Relaxed structures from a DFT study of interstitial O in amorphous InGaZnO4

They can include metastable forms and reference structures, such as a clean host or a free molecule. Learned potentials proposed many of the starting structures, and made any amorphous part.

A periodic cell (Ga24In24O97Zn24, charge -2), relaxed in HSE06:
169
Lattice="12.9342 0 0 0 12.9342 0 0 0 12.9342" pbc="T T T"
In 7.668 8.787 0.037
O 1.12 1.364 0.113
O 12.1 3.214 0.189
O 11.557 8.601 0.224
O 0.488 11.279 0.164
In 10.185 11.826 0.231
O 5.367 11.889 0.327
O 1.996 4.421 0.356
In 10.274 4.087 0.614
O 8.289 5.205 0.792
O 8.888 2.54 0.894
Zn 3.86 3.741 0.853
O 10.953 6.06 0.903
O 1.069 7.012 0.973
Zn 7.135 3.588 1.056
O 2.662 9.604 1.148
In 4.645 9.996 1.077
Zn 7.105 11.527 1.244
O 10.998 0.325 1.44
O 4.625 7.403 1.515
Zn 12.212 1.871 1.588
Zn 2.259 1.255 1.663
O 8.97 8.151 1.738
O 6.56 9.628 1.746
Ga 1.546 10.985 1.674
Ga 10.696 8.882 1.829
Zn 12.519 6.375 2.036
O 2.789 12.326 1.999
Ga 8.782 6.352 2.134
In 2.616 7.685 2.088
O 10.395 10.651 2.207
O 7.918 12.873 2.195
O 5.683 3.952 2.319
O 3.096 2.8 2.57
In 9.413 1.343 2.657
O 10.783 2.987 2.677
O 0.498 0.96 2.854
In 5.256 5.909 2.938
Zn 11.96 12.274 2.918
O 0.361 10.864 3.046
O 5.234 0.532 3.123
O 11.767 7.986 3.067
O 0.064 4.927 3.231
O 7.208 6.622 3.198
Zn 4.957 2.445 3.303
O 3.098 5.918 3.252
Zn 7.305 8.731 3.36
Ga 3.802 12.376 3.537
In 1.929 4.167 3.623
O 9.725 5.808 3.647
O 2.281 8.777 3.78
Ga 6.927 12.919 3.839
O 4.351 10.715 4.046
O 10.426 12.904 4.112
O 7.883 1.534 4.223
In 11.319 4.237 4.235
In 9.638 10.897 4.324
O 7.469 11.138 4.303
In 0.326 9.195 4.363
O 8.996 8.81 4.544
Ga 1.056 1.044 4.587
In 10.644 7.479 4.821
O 2.825 0.353 4.888
Zn 7.919 5.656 4.853
O 1.102 2.809 5.02
O 5.465 5.891 5.12
Zn 2.34 6.708 5.067
O 6.183 8.79 5.075
O 0.482 7.221 5.241
Ga 3.274 9.632 5.243
O 11.445 9.752 5.185
O 5.218 2.812 5.253
Ga 6.021 10.756 5.586
O 6.017 12.739 5.635
O 12.833 0.11 5.661
O 2.794 4.774 5.691
O 11.15 2.836 5.814
O 8.279 4.042 5.831
Ga 4.601 4.46 5.933
O 11.084 5.619 5.892
O 3.534 7.902 5.922
In 7.29 2.231 6.046
In 10.808 0.676 6.121
Ga 5.274 7.528 6.098
O 1.564 9.986 6.08
Zn 7.926 8.565 6.164
In 4.39 0.954 6.262
O 9.998 11.503 6.419
O 7.977 6.664 6.523
O 4.44 10.393 6.597
Zn 0.815 11.788 6.66
Ga 9.812 3.641 6.798
In 1.566 3.38 6.954
In 12.668 6.517 7.004
O 10.782 7.995 7.013
Ga 11.056 9.899 7.036
O 9.13 1.809 7.085
O 7.261 10.134 7.132
O 3.455 2.537 7.409
O 5.396 4.657 7.61
Zn 9.6 6.613 7.728
Zn 8.63 11.355 7.748
O 6.189 1.87 7.818
O 0.629 4.899 7.941
O 5.646 7.576 7.921
O 12.575 10.565 7.94
Ga 1.329 9.527 7.978
O 0.901 1.741 8.096
O 2.006 11.656 8.139
O 4.283 12.851 8.07
Ga 3.781 10.97 8.244
O 9.813 4.721 8.324
O 0.571 7.881 8.28
O 11.057 0.488 8.448
Ga 4.932 3.073 8.412
In 6.907 5.971 8.411
Zn 2.394 0.592 8.648
O 10.086 10.263 8.761
Zn 6 0.179 8.936
O 8.282 7.572 8.948
In 6.497 9.194 8.902
Zn 9.164 1.211 8.951
O 2.876 9.379 8.985
O 7.936 12.607 8.996
Ga 12.428 1.551 9.244
O 5.188 10.716 9.484
In 11.562 11.612 9.554
O 11.845 3.2 9.8
Zn 0.465 4.464 9.815
Ga 10.149 3.964 10.027
Zn 0.167 7.562 10.113
In 9.553 8.731 10.127
O 4.577 3.171 10.158
O 7.086 5.077 10.241
O 9.035 2.554 10.272
O 12.85 0.102 10.367
O 2.862 0.724 10.48
O 11.219 7.535 10.465
O 7.729 9.794 10.456
O 1.593 3.217 10.843
O 5.957 12.793 10.942
In 7.848 11.784 10.972
Ga 3.221 2.369 11.088
O 0.536 5.924 11.093
O 0.804 9.127 11.094
In 2.885 9.153 11.104
Zn 5.938 3.957 11.314
Ga 4.809 11.319 11.335
O 10.041 5.049 11.513
O 11.134 10.79 11.471
O 2.964 11.237 11.502
O 9.26 0.112 11.722
Zn 8.017 5.978 11.701
In 1.473 12.684 11.716
O 3.177 7.151 11.911
O 9.109 7.669 11.931
Zn 8.496 1.867 12.012
O 4.858 9.504 11.97
Ga 10.804 6.887 12.163
O 6.529 7.261 12.227
Ga 12.555 9.843 12.255
O 6.642 2.462 12.418
Ga 0.859 3.148 12.525
Ga 1.725 6.066 12.459
Zn 5.436 0.919 12.635
O 4.938 4.942 12.707
Ga 4.857 6.765 12.661
O 3.839 2.024 12.806
O 8.352 10.765 12.858
